Relaxed structures from a DFT study of TiHN adsorbed on N/Ti-terminated TiN(100)

They can include metastable forms and reference structures, such as a clean host or a free molecule. Learned potentials proposed many of the starting structures, and made any amorphous part.

A slab (HN49Ti49), relaxed in rev-vdW-DF2 with the first 48 atoms held:
99
Lattice="10.7848 0 0 -4.148 9.9552 0 0 0 22.5" pbc="T T F"
N 0.01 0 6
Ti 2.084 0.415 6
N 4.158 0.83 6
Ti 6.232 1.244 6
N 8.306 1.659 6
Ti -0.405 2.074 6
N 1.669 2.489 6
Ti 3.743 2.904 6
N 5.817 3.318 6
Ti 7.891 3.733 6
N -0.82 4.148 6
Ti 1.254 4.563 6
N 3.328 4.978 6
Ti 5.402 5.392 6
N 7.476 5.807 6
Ti -1.234 6.222 6
N 0.84 6.637 6
Ti 2.914 7.052 6
N 4.988 7.466 6
Ti 7.062 7.881 6
N -1.649 8.296 6
Ti 0.425 8.711 6
N 2.499 9.126 6
Ti 4.573 9.54 6
Ti 0.01 0 8.115
N 2.084 0.415 8.115
Ti 4.158 0.83 8.115
N 6.232 1.244 8.115
Ti 8.306 1.659 8.115
N -0.405 2.074 8.115
Ti 1.669 2.489 8.115
N 3.743 2.904 8.115
Ti 5.817 3.318 8.115
N 7.891 3.733 8.115
Ti -0.82 4.148 8.115
N 1.254 4.563 8.115
Ti 3.328 4.978 8.115
N 5.402 5.392 8.115
Ti 7.476 5.807 8.115
N -1.234 6.222 8.115
Ti 0.84 6.637 8.115
N 2.914 7.052 8.115
Ti 4.988 7.466 8.115
N 7.062 7.881 8.115
Ti -1.649 8.296 8.115
N 0.425 8.711 8.115
Ti 2.499 9.126 8.115
N 4.573 9.54 8.115
Ti 2.092 0.42 10.213
N 8.306 1.657 10.248
Ti -0.419 2.071 10.227
N 1.668 2.489 10.238
Ti 3.754 2.89 10.217
Ti 7.891 3.712 10.229
N -0.819 4.149 10.24
Ti 1.254 4.557 10.211
N 3.325 4.982 10.237
Ti 5.404 5.385 10.214
N 7.476 5.805 10.238
Ti -1.239 6.221 10.211
N 0.839 6.636 10.239
Ti 2.91 7.085 10.216
N 4.986 7.47 10.241
Ti 7.054 7.882 10.21
N -1.646 8.297 10.241
Ti 0.452 8.729 10.216
Ti 4.541 9.556 10.231
N -4.142 9.954 10.242
N 4.165 0.831 10.263
Ti 6.246 1.222 10.326
N 5.818 3.309 10.251
N 2.5 9.125 10.274
Ti 1.662 2.501 12.231
Ti -0.816 4.166 12.232
Ti 3.311 4.975 12.223
Ti 7.484 5.814 12.228
Ti 0.825 6.629 12.228
Ti 5.003 7.459 12.23
Ti -1.658 8.279 12.227
Ti -4.117 9.942 12.228
Ti 4.087 0.824 12.285
Ti 8.391 1.685 12.332
Ti 5.789 3.4 12.25
N 0.396 8.686 12.33
N 4.609 9.52 12.324
N 2.083 0.413 12.389
N 6.243 1.256 12.437
N -0.389 2.078 12.386
N 3.729 2.918 12.376
N 7.893 3.761 12.368
N 1.253 4.564 12.379
N 5.398 5.4 12.387
N -1.236 6.223 12.381
N 2.915 7.024 12.365
N 7.063 7.882 12.377
Ti 2.506 9.041 12.53
H 8.099 1.682 14.256
Ti 6.365 1.108 14.38
N 2.418 9.362 14.424

A slab (HN49Ti49, net moment 0.6 μB), relaxed in rev-vdW-DF2 with the first 48 atoms held:
99
Lattice="10.7848 0 0 -4.148 9.9552 0 0 0 22.5" pbc="T T F"
N 0.01 0 6
Ti 2.084 0.415 6
N 4.158 0.83 6
Ti 6.232 1.244 6
N 8.306 1.659 6
Ti -0.405 2.074 6
N 1.669 2.489 6
Ti 3.743 2.904 6
N 5.817 3.318 6
Ti 7.891 3.733 6
N -0.82 4.148 6
Ti 1.254 4.563 6
N 3.328 4.978 6
Ti 5.402 5.392 6
N 7.476 5.807 6
Ti -1.234 6.222 6
N 0.84 6.637 6
Ti 2.914 7.052 6
N 4.988 7.466 6
Ti 7.062 7.881 6
N -1.649 8.296 6
Ti 0.425 8.711 6
N 2.499 9.126 6
Ti 4.573 9.54 6
Ti 0.01 0 8.115
N 2.084 0.415 8.115
Ti 4.158 0.83 8.115
N 6.232 1.244 8.115
Ti 8.306 1.659 8.115
N -0.405 2.074 8.115
Ti 1.669 2.489 8.115
N 3.743 2.904 8.115
Ti 5.817 3.318 8.115
N 7.891 3.733 8.115
Ti -0.82 4.148 8.115
N 1.254 4.563 8.115
Ti 3.328 4.978 8.115
N 5.402 5.392 8.115
Ti 7.476 5.807 8.115
N -1.234 6.222 8.115
Ti 0.84 6.637 8.115
N 2.914 7.052 8.115
Ti 4.988 7.466 8.115
N 7.062 7.881 8.115
Ti -1.649 8.296 8.115
N 0.425 8.711 8.115
Ti 2.499 9.126 8.115
N 4.573 9.54 8.115
N 0.009 0.002 10.243
Ti 2.075 0.386 10.239
N 4.156 0.828 10.242
Ti 6.233 1.235 10.209
N 8.303 1.653 10.24
Ti -0.405 2.065 10.219
N 1.67 2.487 10.242
Ti 3.742 2.901 10.213
N 5.814 3.322 10.24
Ti 7.89 3.743 10.216
N -0.82 4.152 10.237
Ti 1.25 4.569 10.212
N 3.328 4.978 10.241
Ti 5.399 5.435 10.217
N 7.475 5.811 10.249
Ti -1.251 6.248 10.229
N 0.848 6.639 10.247
Ti 2.95 7.061 10.218
N -1.658 8.294 10.246
Ti 0.402 8.703 10.229
N 2.499 9.124 10.241
Ti 4.596 9.505 10.22
N 4.992 7.469 10.264
Ti 7.049 7.888 10.301
Ti 4.157 0.843 12.236
Ti 8.28 1.679 12.227
Ti 1.683 2.505 12.233
Ti 5.8 3.297 12.224
Ti -0.806 4.147 12.227
Ti 3.327 4.969 12.232
Ti 0.846 6.618 12.235
Ti 2.49 9.134 12.229
Ti -0.025 0.104 12.283
N 5.394 5.363 12.334
Ti 7.486 5.719 12.26
N 4.545 9.57 12.331
N 2.09 0.44 12.377
N 6.23 1.246 12.376
N -0.413 2.092 12.391
N 3.742 2.905 12.381
N 7.885 3.729 12.386
N 1.256 4.564 12.38
N -1.222 6.202 12.361
N 2.899 7.047 12.372
N 7.072 7.897 12.392
Ti -1.546 8.299 12.352
N 0.447 8.712 12.389
Ti 4.94 7.454 12.664
Ti 7.054 8.091 14.308
H -1.761 8.198 14.256
N 5.367 7.512 14.447

A slab (HN49Ti49), relaxed in rev-vdW-DF2 with the first 48 atoms held:
99
Lattice="10.7848 0 0 -4.148 9.9552 0 0 0 22.5" pbc="T T F"
N 0.01 0 6
Ti 2.084 0.415 6
N 4.158 0.83 6
Ti 6.232 1.244 6
N 8.306 1.659 6
Ti -0.405 2.074 6
N 1.669 2.489 6
Ti 3.743 2.904 6
N 5.817 3.318 6
Ti 7.891 3.733 6
N -0.82 4.148 6
Ti 1.254 4.563 6
N 3.328 4.978 6
Ti 5.402 5.392 6
N 7.476 5.807 6
Ti -1.234 6.222 6
N 0.84 6.637 6
Ti 2.914 7.052 6
N 4.988 7.466 6
Ti 7.062 7.881 6
N -1.649 8.296 6
Ti 0.425 8.711 6
N 2.499 9.126 6
Ti 4.573 9.54 6
Ti 0.01 0 8.115
N 2.084 0.415 8.115
Ti 4.158 0.83 8.115
N 6.232 1.244 8.115
Ti 8.306 1.659 8.115
N -0.405 2.074 8.115
Ti 1.669 2.489 8.115
N 3.743 2.904 8.115
Ti 5.817 3.318 8.115
N 7.891 3.733 8.115
Ti -0.82 4.148 8.115
N 1.254 4.563 8.115
Ti 3.328 4.978 8.115
N 5.402 5.392 8.115
Ti 7.476 5.807 8.115
N -1.234 6.222 8.115
Ti 0.84 6.637 8.115
N 2.914 7.052 8.115
Ti 4.988 7.466 8.115
N 7.062 7.881 8.115
Ti -1.649 8.296 8.115
N 0.425 8.711 8.115
Ti 2.499 9.126 8.115
N 4.573 9.54 8.115
Ti 2.107 0.409 10.213
N 8.316 1.653 10.226
Ti -0.42 2.065 10.206
N 1.67 2.489 10.229
Ti 3.761 2.913 10.194
Ti 1.233 4.569 10.211
N 3.31 4.99 10.232
Ti 5.401 5.372 10.195
Ti -1.241 6.212 10.223
N 0.833 6.641 10.238
Ti 2.9 7.069 10.211
N 4.988 7.466 10.229
Ti 7.076 7.862 10.213
N -1.642 8.291 10.239
Ti 0.432 8.721 10.223
Ti 4.575 9.558 10.206
N -4.118 9.942 10.228
N 4.175 0.841 10.257
Ti 6.254 1.284 10.303
N 5.803 3.328 10.271
Ti 7.863 3.697 10.303
N -0.834 4.136 10.256
N 7.472 5.787 10.257
N 2.504 9.144 10.256
Ti 1.664 2.484 12.209
Ti 3.246 5.032 12.218
Ti 0.821 6.649 12.232
Ti 4.99 7.473 12.209
Ti -1.629 8.283 12.233
Ti -4.065 9.907 12.217
Ti 4.132 0.817 12.257
Ti 8.52 1.516 12.288
N -0.339 2.058 12.34
N 3.655 2.912 12.317
Ti -0.787 4.161 12.256
N 5.361 5.47 12.317
Ti 7.478 5.836 12.257
Ti 2.499 9.091 12.255
N 4.613 9.485 12.34
N 2.108 0.408 12.381
Ti 5.568 3.485 12.445
N 1.23 4.567 12.38
N -1.244 6.205 12.396
N 2.9 7.073 12.38
N 7.078 7.861 12.381
N 0.437 8.726 12.396
N 6.3 1.307 12.54
N 7.86 3.646 12.54
Ti 7.057 2.493 14.124
H 8.666 1.417 14.266
N 5.634 3.442 14.403
